Relaxed structures from a DFT study of interstitial H in amorphous In-Ga oxide (In:Ga = 3:1)

They can include metastable forms and reference structures, such as a clean host or a free molecule. Learned potentials proposed many of the starting structures, and made any amorphous part.

A periodic cell (Ga18HIn54O108, charge +1), relaxed in HSE06:
181
Lattice="13.2113 0 0 0 13.2113 0 0 0 13.2113" pbc="T T T"
In 5.109 2.711 0.061
In 6.277 7.623 0.196
O 12.4 11.545 0.2
O 1.799 12.094 0.198
O 11.647 1.131 0.409
O 12.172 8.788 0.547
O 1.026 1.461 0.614
O 9.579 3.635 0.613
O 3.04 3.655 0.618
In 8.531 9.985 0.63
In 7.789 0.476 0.751
In 5.459 11.13 0.789
O 7.674 6.072 0.889
O 12.258 5.494 1.137
O 1.615 6.985 1.11
In 0.742 10.562 1.233
In 2.784 0.338 1.273
In 3.32 8.277 1.317
In 10.878 12.381 1.342
O 5.87 4.053 1.384
O 7.351 11.711 1.538
O 7.58 8.467 1.835
Ga 12.876 1.704 1.865
O 5.03 7.037 1.854
O 10.209 7.137 1.922
O 4.827 9.642 1.984
O 6.66 1.601 2.077
O 9.303 0.209 2.212
Ga 0.364 6.239 2.219
O 9.83 10.574 2.244
O 4.42 12.441 2.152
In 10.736 4.604 2.262
Ga 2.648 3.441 2.36
Ga 8.477 6.73 2.444
Ga 5.097 5.335 2.464
In 11.225 8.969 2.571
O 2.229 9.849 2.582
O 12.197 0.175 2.83
O 3.607 1.814 2.752
O 11.647 2.79 2.76
In 7.318 3.393 2.959
O 12.788 10.381 3.017
O 1.081 2.607 3.078
O 3.446 4.889 3.126
O 8.86 4.862 3.08
O 12.832 7.649 3.187
O 1.763 12.746 3.19
Ga 8.516 11.827 3.295
In 6.193 8.888 3.364
In 5.426 0.616 3.457
O 0.829 5.269 3.735
In 3.355 11.283 3.695
In 10.56 1.129 3.944
O 6.227 4.935 3.879
In 1.088 8.918 4.131
O 8.17 7.291 4.2
In 13.189 12.039 4.166
In 2.3 1.233 4.323
O 8.807 2.368 4.258
O 2.884 7.831 4.309
O 7.095 12.718 4.339
O 11.297 5.033 4.406
O 7.869 10.097 4.452
O 9.879 12.344 4.464
In 12.992 3.6 4.58
O 10.719 8.637 4.617
O 4.929 10.381 4.729
In 2.565 5.818 4.833
O 5.945 2.166 4.861
O 5.668 7.675 4.92
In 11.895 6.942 5.033
O 3.883 13.185 4.974
Ga 8.967 8.69 5.091
O 1.433 10.792 5.228
In 9.733 3.932 5.412
O 11.43 2.452 5.501
In 6.889 6.133 5.478
O 3.087 3.855 5.643
In 7.67 1.193 5.706
O 0.479 7.675 5.742
O 12.201 12.851 5.737
O 1.147 1.94 5.824
In 4.179 8.656 5.844
Ga 4.827 3.232 5.857
In 6.684 11.119 5.928
In 10.284 12.044 6.445
O 8.717 5.514 6.464
O 0.499 4.418 6.583
O 5.831 4.564 6.595
O 9.311 0.577 6.807
O 3.217 6.652 6.773
O 8.965 8.384 6.932
O 6.323 13.043 6.948
In 12.744 1.171 6.994
O 8.482 2.9 6.973
O 11.344 6.288 6.989
In 4.277 0.105 7.061
Ga 1.946 3.252 7.133
O 4.142 2.132 7.272
O 5.688 9.761 7.304
In 1.402 10.951 7.318
O 3.006 9.335 7.403
O 8.322 11.212 7.445
In 1.549 7.843 7.468
O 6.384 6.827 7.678
Ga 9.715 6.844 7.692
Ga 12.666 5.296 7.789
O 11.235 10.92 7.813
O 3.212 11.833 7.87
In 4.61 5.675 7.981
In 7.65 4.471 8.095
Ga 9.518 1.809 8.233
O 0.482 12.669 8.233
O 0.366 9.391 8.302
O 11.349 1.726 8.428
O 0.973 2.104 8.434
Ga 6.509 8.474 8.392
O 2.92 4.208 8.575
In 9.595 9.842 8.568
O 0.565 6.492 8.745
Ga 4.169 10.351 8.707
In 7.233 12.592 8.824
O 5.884 4.279 9.191
O 11.945 4.416 9.184
O 8.911 5.933 9.15
O 10.513 7.954 9.218
In 4.408 2.675 9.349
Ga 1.579 0.456 9.537
O 8.784 0.646 9.518
O 8.828 3.23 9.546
O 5.368 11.648 9.495
O 7.861 9.008 9.583
In 12.413 11.442 9.592
In 12.558 8.097 9.739
O 5.25 8.849 9.747
O 3.362 0.869 9.773
O 6.041 1.292 9.751
In 12.561 2.52 9.937
In 2.099 5.558 10.025
O 4.123 6.334 9.994
O 3.054 9.795 10.173
In 10.225 4.597 10.298
O 10.396 10.742 10.325
O 1.177 12.191 10.699
In 8.745 7.465 10.777
Ga 3.746 8.107 10.826
O 7.644 11.921 10.809
O 11.733 13.073 10.84
In 7.647 2.016 10.906
In 6.375 10.301 10.863
O 0.853 1.56 11.032
O 1.966 7.38 10.963
O 12.861 9.752 10.966
In 4.883 0.104 11.126
In 5.654 5.176 11.056
In 9.657 12.595 11.057
O 1.061 4.27 11.287
O 11.219 3.125 11.431
O 4.253 3.55 11.361
O 6.865 6.775 11.53
O 12.375 6.919 11.56
In 2.484 10.952 11.74
H 0.396 4.763 11.785
O 9.616 5.768 11.933
O 7.14 3.844 11.971
In 11.225 10.063 12.211
O 4.586 11.51 12.161
In 0.052 0.008 12.339
O 9.063 1.162 12.346
In 2.17 2.664 12.269
O 9.629 8.566 12.429
O 6.349 1.086 12.496
In 0.737 7.836 12.575
O 4.336 8.009 12.584
O 3.678 1.168 12.734
O 6.724 9.691 12.794
Ga 10.462 2.298 12.858
O 9.734 11.513 12.93
Ga 8.333 4.796 13.008
O 1.929 9.437 13.109
In 11.005 6.956 13.174

A periodic cell (Ga18HIn54O108, charge +1), relaxed in r2SCAN:
181
Lattice="13.2113 0 0 0 13.2113 0 0 0 13.2113" pbc="T T T"
In 5.149 2.672 0.067
In 6.259 7.63 0.204
O 1.827 12.031 0.178
O 11.86 1.641 0.256
O 12.379 11.592 0.253
O 1.077 1.429 0.607
O 3.109 3.611 0.565
O 12.171 8.816 0.587
In 8.535 9.947 0.632
O 9.483 3.696 0.664
In 7.863 0.487 0.762
In 5.494 11.159 0.804
O 7.622 6.093 0.931
O 1.617 6.947 1.135
In 2.805 0.33 1.248
O 12.24 5.505 1.166
In 0.7 10.503 1.216
O 5.871 4.065 1.399
In 3.291 8.276 1.354
In 10.857 12.223 1.507
O 7.42 11.726 1.64
O 9.59 0.567 1.931
Ga 13.009 1.772 1.935
O 5.057 7.09 1.939
O 7.571 8.478 1.87
O 10.189 7.118 1.956
O 4.786 9.679 1.985
O 6.662 1.588 2.053
O 4.44 12.449 2.146
Ga 0.357 6.228 2.244
Ga 2.711 3.446 2.305
In 10.718 4.628 2.306
O 9.778 10.516 2.306
Ga 5.098 5.35 2.476
Ga 8.451 6.728 2.477
In 11.218 8.944 2.598
O 2.194 9.877 2.587
O 12.244 0.223 2.747
O 3.664 1.834 2.747
O 11.716 2.838 2.804
In 7.3 3.382 2.979
O 12.717 10.448 3.01
O 1.143 2.662 3.062
O 8.827 4.872 3.135
O 3.402 4.953 3.056
O 12.84 7.674 3.196
O 1.802 12.811 3.182
In 6.1 8.803 3.348
Ga 8.381 11.611 3.407
In 5.441 0.614 3.464
In 3.349 11.306 3.709
O 0.779 5.313 3.797
In 10.556 1.192 3.85
O 6.17 4.912 3.922
In 1.087 8.943 4.149
In 0.02 12.108 4.135
O 8.141 7.282 4.226
O 2.886 7.833 4.248
O 8.793 2.363 4.259
O 9.823 12.379 4.312
In 2.363 1.302 4.352
O 11.278 5.053 4.428
O 7.061 12.682 4.379
O 7.837 10.071 4.492
In 12.992 3.607 4.616
O 10.703 8.656 4.65
O 4.91 10.354 4.737
O 5.987 2.178 4.836
In 2.559 5.818 4.827
In 11.912 6.955 5.039
O 5.643 7.643 4.96
O 3.9 13.19 5.007
Ga 8.949 8.664 5.12
O 1.452 10.837 5.201
In 9.726 3.928 5.438
O 11.404 2.47 5.53
In 6.881 6.112 5.513
O 3.084 3.811 5.551
In 7.692 1.183 5.739
O 12.156 12.904 5.665
O 1.084 1.971 5.787
Ga 4.844 3.241 5.809
O 0.476 7.743 5.778
In 4.14 8.627 5.856
In 6.604 11.112 5.969
In 10.279 12.028 6.334
O 8.719 5.51 6.494
O 0.538 4.471 6.577
O 5.831 4.543 6.613
O 9.379 0.577 6.803
O 3.207 6.67 6.753
In 12.693 1.193 7.02
O 8.491 2.876 6.994
O 11.342 6.352 6.984
O 8.903 8.367 6.953
O 6.313 13.068 6.969
In 4.26 0.124 7.141
Ga 1.967 3.252 7.115
O 4.128 2.158 7.227
O 5.637 9.73 7.339
In 1.383 10.969 7.295
O 2.96 9.347 7.395
O 8.292 11.213 7.4
In 1.532 7.859 7.529
O 6.373 6.804 7.695
Ga 9.697 6.835 7.705
O 11.205 10.911 7.742
Ga 12.671 5.348 7.755
O 3.198 11.812 7.879
In 4.583 5.663 7.99
In 7.638 4.448 8.114
O 0.443 12.686 8.191
Ga 9.586 1.808 8.261
O 0.318 9.458 8.347
O 1.024 2.116 8.406
Ga 6.499 8.447 8.416
O 11.411 1.791 8.535
O 2.951 4.228 8.507
In 9.568 9.845 8.53
Ga 4.154 10.327 8.706
O 0.547 6.513 8.767
In 7.243 12.595 8.828
O 11.881 4.494 9.112
O 5.88 4.268 9.207
O 8.871 5.94 9.165
O 10.484 7.947 9.22
In 4.399 2.68 9.319
Ga 1.569 0.428 9.496
O 8.819 0.624 9.51
In 12.429 11.356 9.544
O 5.356 11.633 9.484
O 8.81 3.224 9.56
O 7.848 9.026 9.59
O 3.375 0.836 9.671
O 6.042 1.267 9.717
In 12.529 8.085 9.768
O 5.258 8.801 9.789
In 12.769 2.773 9.981
O 4.094 6.297 10.013
In 2.042 5.473 10.088
O 3.036 9.712 10.139
In 10.207 4.624 10.289
O 10.378 10.68 10.303
O 1.259 12.086 10.607
In 8.747 7.481 10.777
Ga 3.736 8.044 10.831
O 7.644 11.919 10.826
In 7.635 1.997 10.887
In 6.36 10.296 10.873
O 11.765 12.887 10.918
O 0.836 1.419 11.02
O 1.944 7.342 10.971
O 12.886 9.734 11.017
In 4.871 0.08 11.101
O 1.054 4.024 11.063
In 5.628 5.164 11.074
In 9.678 12.566 11.057
O 4.278 3.497 11.342
O 11.192 3.168 11.402
O 6.874 6.751 11.557
O 12.3 6.948 11.57
In 2.523 10.863 11.732
O 7.099 3.813 12.006
O 9.576 5.775 11.955
O 4.614 11.46 12.146
In 2.212 2.68 12.157
In 11.224 10.072 12.211
O 9.092 1.168 12.298
In 0.178 13.058 12.277
O 6.379 1.029 12.495
O 9.617 8.564 12.458
In 0.722 7.753 12.586
O 4.315 7.954 12.605
O 3.688 1.122 12.677
Ga 10.309 2.442 12.816
O 6.712 9.705 12.826
H 12.468 2.119 12.879
Ga 8.256 4.845 13.007
O 9.727 11.495 12.973
O 1.923 9.373 13.118
In 10.98 6.935 13.196

A periodic cell (Ga18HIn54O108, charge +1), relaxed in HSE06:
181
Lattice="13.2113 0 0 0 13.2113 0 0 0 13.2113" pbc="T T T"
In 5.11 2.712 0.031
In 6.263 7.637 0.195
O 1.832 12.016 0.203
O 11.852 1.635 0.253
O 12.383 11.593 0.265
O 1.067 1.407 0.616
O 3.067 3.609 0.566
O 9.508 3.711 0.627
O 12.17 8.835 0.578
In 8.541 9.946 0.634
In 7.849 0.515 0.781
In 5.507 11.159 0.821
O 7.619 6.098 0.911
O 1.625 6.955 1.147
O 12.233 5.538 1.176
In 0.699 10.492 1.22
In 2.803 0.321 1.251
In 3.3 8.285 1.332
O 5.859 4.038 1.394
In 10.852 12.222 1.492
O 7.425 11.743 1.635
O 9.592 0.56 1.92
Ga 13.003 1.755 1.938
O 5.045 7.077 1.917
O 10.177 7.165 1.922
O 7.555 8.485 1.859
O 4.794 9.673 1.981
O 6.708 1.584 2.127
O 4.44 12.447 2.158
Ga 2.704 3.432 2.311
In 10.732 4.618 2.288
Ga 0.36 6.237 2.255
O 9.781 10.528 2.306
Ga 5.103 5.339 2.462
Ga 8.458 6.729 2.456
In 11.226 8.95 2.589
O 2.196 9.86 2.592
O 12.23 0.217 2.762
O 3.642 1.816 2.751
O 11.714 2.837 2.788
In 7.32 3.401 2.967
O 12.727 10.441 3.011
O 1.133 2.649 3.069
O 3.426 4.918 3.077
O 8.848 4.88 3.075
O 12.843 7.676 3.203
O 1.791 12.79 3.197
In 6.094 8.789 3.341
Ga 8.383 11.62 3.415
In 5.436 0.62 3.475
In 3.347 11.296 3.702
In 10.537 1.208 3.815
O 0.8 5.299 3.791
O 6.209 4.93 3.888
In 0.009 12.091 4.143
O 8.13 7.282 4.206
In 1.092 8.935 4.159
In 2.34 1.28 4.343
O 8.796 2.387 4.269
O 2.878 7.826 4.29
O 9.815 12.406 4.327
O 11.282 5.046 4.425
O 7.057 12.679 4.391
O 7.84 10.075 4.493
In 12.992 3.608 4.615
O 10.694 8.633 4.624
O 4.899 10.356 4.742
In 2.576 5.807 4.826
O 5.97 2.156 4.878
In 11.901 6.953 5.038
O 5.646 7.653 4.959
O 3.887 13.191 4.994
Ga 8.945 8.655 5.103
O 1.437 10.821 5.217
O 11.412 2.454 5.5
In 9.749 3.916 5.455
In 6.877 6.113 5.5
O 3.089 3.817 5.59
In 7.692 1.183 5.732
O 12.189 12.868 5.705
O 1.095 1.964 5.792
O 0.457 7.734 5.772
Ga 4.836 3.219 5.852
In 4.146 8.632 5.862
In 6.613 11.103 5.974
In 10.284 12.053 6.339
O 8.71 5.501 6.475
O 0.516 4.45 6.592
O 5.827 4.552 6.597
O 9.347 0.567 6.819
O 3.203 6.662 6.757
O 8.924 8.364 6.935
In 12.712 1.184 7.022
O 8.512 2.877 6.994
O 11.335 6.333 6.976
O 6.31 13.051 6.976
In 4.267 0.106 7.093
Ga 1.956 3.255 7.125
O 4.137 2.129 7.259
O 5.635 9.736 7.342
In 1.389 10.965 7.309
O 2.968 9.343 7.402
O 8.277 11.21 7.414
In 1.532 7.856 7.501
O 6.356 6.815 7.685
Ga 9.699 6.836 7.698
O 11.178 10.918 7.742
Ga 12.673 5.358 7.767
O 3.199 11.826 7.88
In 4.584 5.66 7.979
In 7.647 4.441 8.097
O 0.445 12.666 8.23
Ga 9.583 1.798 8.269
O 0.326 9.437 8.314
O 1.021 2.102 8.41
Ga 6.482 8.449 8.422
O 11.413 1.795 8.512
O 2.96 4.222 8.513
In 9.553 9.844 8.522
Ga 4.15 10.338 8.716
O 0.558 6.524 8.766
In 7.232 12.592 8.835
O 11.887 4.504 9.127
O 8.878 5.933 9.149
O 5.887 4.261 9.181
O 10.487 7.951 9.21
In 4.4 2.675 9.335
Ga 1.569 0.428 9.529
O 8.806 0.623 9.519
In 12.376 11.379 9.527
O 5.351 11.631 9.503
O 8.806 3.219 9.554
O 7.845 9.012 9.58
In 12.528 8.107 9.749
O 3.357 0.872 9.753
O 6.036 1.268 9.755
O 5.264 8.813 9.802
In 12.769 2.78 9.97
O 4.113 6.297 10.002
In 2.062 5.471 10.082
O 3.051 9.718 10.162
In 10.199 4.612 10.277
O 10.332 10.69 10.292
O 1.293 12.103 10.651
In 8.754 7.485 10.765
Ga 3.748 8.043 10.832
O 7.628 11.926 10.827
In 7.633 2.003 10.895
In 6.363 10.302 10.878
O 11.745 12.857 10.937
O 0.789 1.419 11.036
O 1.086 4.009 11.037
In 5.665 5.17 11.035
O 1.976 7.313 10.996
O 12.84 9.781 10.953
In 4.868 0.095 11.127
In 9.655 12.559 11.065
O 4.304 3.528 11.346
O 11.184 3.155 11.377
O 6.883 6.76 11.55
O 12.319 7.004 11.573
In 2.546 10.87 11.752
O 9.6 5.793 11.931
O 7.135 3.844 11.971
In 2.182 2.661 12.168
In 11.221 10.08 12.192
O 4.619 11.49 12.178
O 9.078 1.167 12.304
In 0.179 13.027 12.274
O 9.62 8.575 12.442
O 6.369 1.075 12.529
In 0.749 7.727 12.594
O 4.328 7.984 12.606
O 3.676 1.142 12.694
Ga 10.314 2.436 12.797
O 6.72 9.717 12.826
H 12.47 2.071 12.863
Ga 8.281 4.866 12.987
O 9.736 11.477 12.971
O 1.907 9.372 13.11
In 10.987 6.968 13.184

A periodic cell (Ga18HIn54O108, charge -1), relaxed in r2SCAN:
181
Lattice="13.2113 0 0 0 13.2113 0 0 0 13.2113" pbc="T T T"
In 10.964 6.946 0.002
In 5.155 2.628 0.15
In 6.252 7.621 0.199
O 12.397 11.541 0.223
O 1.792 12.124 0.188
O 11.653 1.121 0.416
O 3.236 3.578 0.544
O 1.036 1.535 0.625
O 9.54 3.588 0.64
O 12.152 8.809 0.568
In 8.532 9.966 0.647
In 7.812 0.442 0.734
In 5.444 11.135 0.783
O 7.689 6.108 0.864
O 1.597 7.035 1.126
O 12.127 5.519 1.161
In 0.746 10.572 1.24
In 2.774 0.401 1.271
In 3.304 8.273 1.34
O 5.936 4.092 1.39
In 10.877 12.385 1.361
H 1.092 4.533 1.538
O 7.346 11.688 1.558
Ga 12.877 1.722 1.88
O 5.021 7.011 1.862
O 7.558 8.47 1.852
O 6.608 1.602 1.995
O 10.157 7.195 1.959
O 4.839 9.614 1.954
Ga 2.365 3.641 2.146
O 4.407 12.436 2.141
O 9.289 0.212 2.232
Ga 0.423 6.054 2.179
In 10.668 4.574 2.292
O 9.83 10.577 2.269
Ga 5.032 5.297 2.462
Ga 8.441 6.749 2.453
In 11.245 8.961 2.591
O 2.249 9.898 2.582
O 3.612 1.871 2.695
O 12.198 0.17 2.831
O 11.598 2.759 2.779
In 7.264 3.376 3.003
O 1.024 2.592 3.136
O 3.34 4.926 3.06
O 8.773 4.882 3.096
O 12.869 7.608 3.112
O 12.799 10.392 3.056
O 1.775 12.817 3.202
Ga 8.511 11.813 3.301
In 5.4 0.632 3.433
In 6.18 8.901 3.378
In 3.323 11.347 3.747
O 6.09 4.891 3.949
In 10.579 1.122 3.984
O 0.691 5.393 3.977
In 1.077 8.922 4.084
O 8.139 7.3 4.216
In 0.017 12.089 4.18
In 2.362 1.365 4.311
O 8.809 2.364 4.262
O 2.883 7.838 4.266
O 7.089 12.729 4.331
O 11.238 4.992 4.398
O 7.883 10.1 4.455
O 9.866 12.339 4.479
In 12.983 3.583 4.64
O 10.745 8.604 4.635
O 4.934 10.393 4.715
O 6.002 2.194 4.806
In 2.578 5.817 4.832
O 5.64 7.666 4.918
O 3.901 0.014 4.996
In 11.996 6.878 4.953
Ga 8.991 8.682 5.091
O 1.492 10.831 5.209
In 9.722 3.925 5.456
In 6.872 6.132 5.488
O 11.422 2.456 5.567
O 3.1 3.83 5.584
In 7.697 1.184 5.73
O 12.193 12.905 5.734
Ga 4.869 3.275 5.785
O 0.435 7.841 5.779
In 4.154 8.66 5.831
O 1.159 1.942 5.86
In 6.679 11.134 5.922
O 8.713 5.527 6.481
In 10.307 12.04 6.456
O 0.513 4.42 6.626
O 5.851 4.563 6.62
O 9.392 0.612 6.826
O 3.215 6.676 6.755
O 11.349 6.297 6.924
O 8.935 8.383 6.936
O 6.34 13.066 6.947
O 8.489 2.896 6.998
In 4.277 0.139 7.117
In 12.742 1.204 7.067
Ga 1.978 3.256 7.135
O 4.217 2.172 7.226
O 5.692 9.763 7.292
In 1.403 10.979 7.296
O 3.001 9.342 7.404
O 8.335 11.227 7.438
In 1.539 7.875 7.493
O 6.377 6.828 7.673
Ga 9.734 6.843 7.679
Ga 12.661 5.343 7.773
O 11.26 10.9 7.81
O 3.233 11.81 7.843
In 4.594 5.681 7.999
In 7.653 4.48 8.116
O 0.483 12.697 8.204
Ga 9.601 1.834 8.279
Ga 6.519 8.476 8.38
O 0.372 9.468 8.371
O 11.427 1.84 8.545
O 1.042 2.133 8.457
O 2.971 4.233 8.514
In 9.6 9.829 8.558
O 0.562 6.522 8.74
Ga 4.171 10.337 8.703
In 7.248 12.61 8.827
O 5.9 4.3 9.212
O 11.907 4.532 9.18
O 8.91 5.945 9.156
O 10.529 7.941 9.182
In 4.43 2.686 9.312
Ga 1.58 0.443 9.527
O 8.832 0.637 9.519
O 5.371 11.646 9.475
O 3.398 0.826 9.641
O 8.827 3.232 9.563
O 7.859 9.011 9.584
In 12.479 11.367 9.598
O 6.072 1.272 9.712
O 5.242 8.834 9.727
In 12.562 8.079 9.772
In 12.803 2.795 10.029
O 4.088 6.321 10.02
In 2.049 5.51 10.085
O 3.044 9.772 10.155
In 10.224 4.598 10.336
O 10.396 10.67 10.329
O 1.205 12.12 10.633
In 8.728 7.454 10.788
Ga 3.716 8.086 10.82
O 7.652 11.912 10.809
In 7.658 2 10.909
In 6.361 10.292 10.864
O 11.75 12.93 10.884
O 0.883 1.443 11.035
O 1.918 7.39 10.959
O 12.901 9.717 11.033
In 9.681 12.563 11.049
In 4.869 0.093 11.095
O 1.085 4.064 11.075
In 5.628 5.151 11.098
O 4.306 3.48 11.322
O 11.229 3.119 11.432
O 6.827 6.783 11.511
O 12.294 6.957 11.572
In 2.485 10.932 11.741
O 7.13 3.809 11.998
O 9.574 5.753 11.961
O 4.601 11.463 12.124
In 2.233 2.712 12.166
In 11.224 10.058 12.227
In 0.063 0.001 12.349
O 9.088 1.146 12.338
O 9.599 8.562 12.442
O 6.366 1.026 12.472
In 0.695 7.832 12.591
O 4.312 7.996 12.577
O 3.678 1.106 12.663
O 6.723 9.681 12.796
Ga 10.48 2.297 12.855
O 9.715 11.516 12.947
Ga 8.306 4.764 13.043
O 1.931 9.438 13.116

A periodic cell (Ga18HIn54O108, charge -1), relaxed in HSE06:
181
Lattice="13.2113 0 0 0 13.2113 0 0 0 13.2113" pbc="T T T"
In 5.107 2.675 0.09
In 6.25 7.629 0.191
O 12.404 11.539 0.236
O 1.803 12.113 0.213
O 11.647 1.111 0.411
O 3.186 3.571 0.542
O 1.028 1.512 0.635
O 9.564 3.599 0.605
O 12.155 8.82 0.559
In 8.535 9.963 0.65
In 7.793 0.468 0.756
O 7.682 6.111 0.848
In 5.452 11.132 0.796
O 1.601 7.041 1.136
O 12.117 5.553 1.178
In 0.751 10.568 1.247
In 2.781 0.397 1.273
In 3.311 8.277 1.313
In 10.874 12.378 1.349
O 5.917 4.058 1.375
O 7.347 11.705 1.542
H 1.07 4.532 1.555
O 4.987 6.981 1.804
O 7.538 8.476 1.846
Ga 12.869 1.701 1.882
O 10.139 7.253 1.919
O 4.848 9.602 1.95
O 6.657 1.597 2.072
O 9.297 0.206 2.224
Ga 2.353 3.642 2.162
Ga 0.422 6.067 2.194
O 4.411 12.434 2.154
In 10.684 4.556 2.275
O 9.826 10.585 2.274
Ga 5.035 5.284 2.439
Ga 8.447 6.754 2.432
In 11.253 8.966 2.583
O 2.252 9.882 2.588
O 3.588 1.851 2.704
O 12.187 0.16 2.838
O 11.587 2.748 2.753
In 7.283 3.395 2.986
O 8.798 4.887 3.033
O 1.008 2.587 3.147
O 3.361 4.895 3.081
O 12.872 7.609 3.124
O 12.808 10.386 3.056
O 1.764 12.799 3.218
Ga 8.524 11.83 3.303
In 5.397 0.641 3.444
In 6.191 8.927 3.385
In 3.32 11.339 3.74
In 10.562 1.14 3.945
O 6.139 4.918 3.898
O 0.71 5.386 3.986
In 1.081 8.915 4.094
O 8.142 7.293 4.201
In 0.007 12.074 4.185
In 2.338 1.341 4.304
O 8.81 2.386 4.27
O 2.871 7.833 4.315
O 7.095 12.724 4.341
O 11.244 4.984 4.397
O 7.884 10.095 4.462
O 9.867 12.373 4.494
In 12.988 3.587 4.65
O 10.739 8.586 4.611
O 4.93 10.398 4.716
O 5.985 2.177 4.846
In 2.595 5.806 4.835
O 5.645 7.678 4.903
O 3.892 0.013 4.984
In 11.984 6.879 4.953
Ga 8.992 8.669 5.08
O 1.484 10.821 5.221
O 11.431 2.437 5.534
In 9.744 3.915 5.469
In 6.867 6.135 5.469
O 3.106 3.832 5.625
In 7.7 1.185 5.722
Ga 4.858 3.244 5.837
O 0.412 7.842 5.777
In 4.167 8.666 5.832
O 12.229 12.865 5.772
O 1.173 1.932 5.868
In 6.697 11.131 5.93
O 8.703 5.519 6.463
In 10.312 12.063 6.463
O 0.492 4.396 6.648
O 5.843 4.573 6.597
O 9.357 0.601 6.846
O 3.208 6.662 6.761
O 11.343 6.278 6.92
O 8.958 8.381 6.923
O 8.513 2.899 6.996
O 6.342 13.053 6.953
In 4.288 0.117 7.075
In 12.762 1.188 7.068
Ga 1.969 3.255 7.15
O 4.223 2.138 7.263
O 5.7 9.769 7.286
In 1.411 10.974 7.306
O 3.016 9.335 7.406
O 8.333 11.226 7.448
In 1.542 7.873 7.464
O 6.357 6.84 7.657
Ga 9.736 6.843 7.675
Ga 12.662 5.351 7.787
O 11.24 10.917 7.821
O 3.236 11.821 7.846
In 4.594 5.676 7.989
In 7.66 4.475 8.096
O 0.492 12.678 8.239
Ga 9.598 1.824 8.287
O 0.387 9.45 8.342
Ga 6.508 8.479 8.379
O 11.431 1.837 8.52
O 1.038 2.119 8.462
O 2.98 4.223 8.526
In 9.595 9.828 8.555
O 0.573 6.533 8.738
Ga 4.17 10.345 8.712
In 7.244 12.607 8.834
O 8.912 5.94 9.143
O 5.905 4.293 9.181
O 11.904 4.537 9.19
O 10.535 7.944 9.171
In 4.429 2.679 9.335
O 8.821 0.635 9.533
O 5.372 11.643 9.488
Ga 1.578 0.442 9.559
O 8.822 3.224 9.554
O 7.858 8.997 9.573
In 12.447 11.39 9.595
O 3.382 0.852 9.717
O 6.066 1.272 9.749
O 5.245 8.85 9.728
In 12.563 8.098 9.755
In 12.796 2.799 10.015
O 4.102 6.322 10.008
In 2.067 5.511 10.083
O 3.055 9.783 10.173
In 10.21 4.585 10.325
O 10.361 10.674 10.326
O 1.208 12.134 10.678
In 8.733 7.458 10.78
Ga 3.723 8.09 10.817
O 7.639 11.914 10.809
In 7.659 2.002 10.918
In 6.364 10.294 10.866
O 11.727 12.909 10.903
O 0.837 1.445 11.047
O 1.109 4.05 11.046
O 1.944 7.367 10.981
O 12.864 9.751 10.981
In 4.869 0.105 11.12
In 5.668 5.161 11.056
In 9.659 12.549 11.058
O 4.344 3.513 11.332
O 11.213 3.1 11.406
O 6.835 6.794 11.508
O 12.312 7.002 11.573
In 2.495 10.939 11.756
O 9.597 5.769 11.938
O 7.175 3.841 11.955
In 2.183 2.693 12.185
In 11.226 10.06 12.214
O 4.601 11.491 12.151
O 9.07 1.136 12.351
O 9.603 8.569 12.426
In 0.056 13.191 12.351
O 6.352 1.071 12.505
In 0.713 7.814 12.599
O 4.325 8.044 12.568
O 3.66 1.127 12.67
Ga 10.478 2.282 12.838
O 6.732 9.691 12.792
O 9.729 11.493 12.948
Ga 8.331 4.784 13.024
O 1.912 9.44 13.109
In 10.971 6.972 13.202
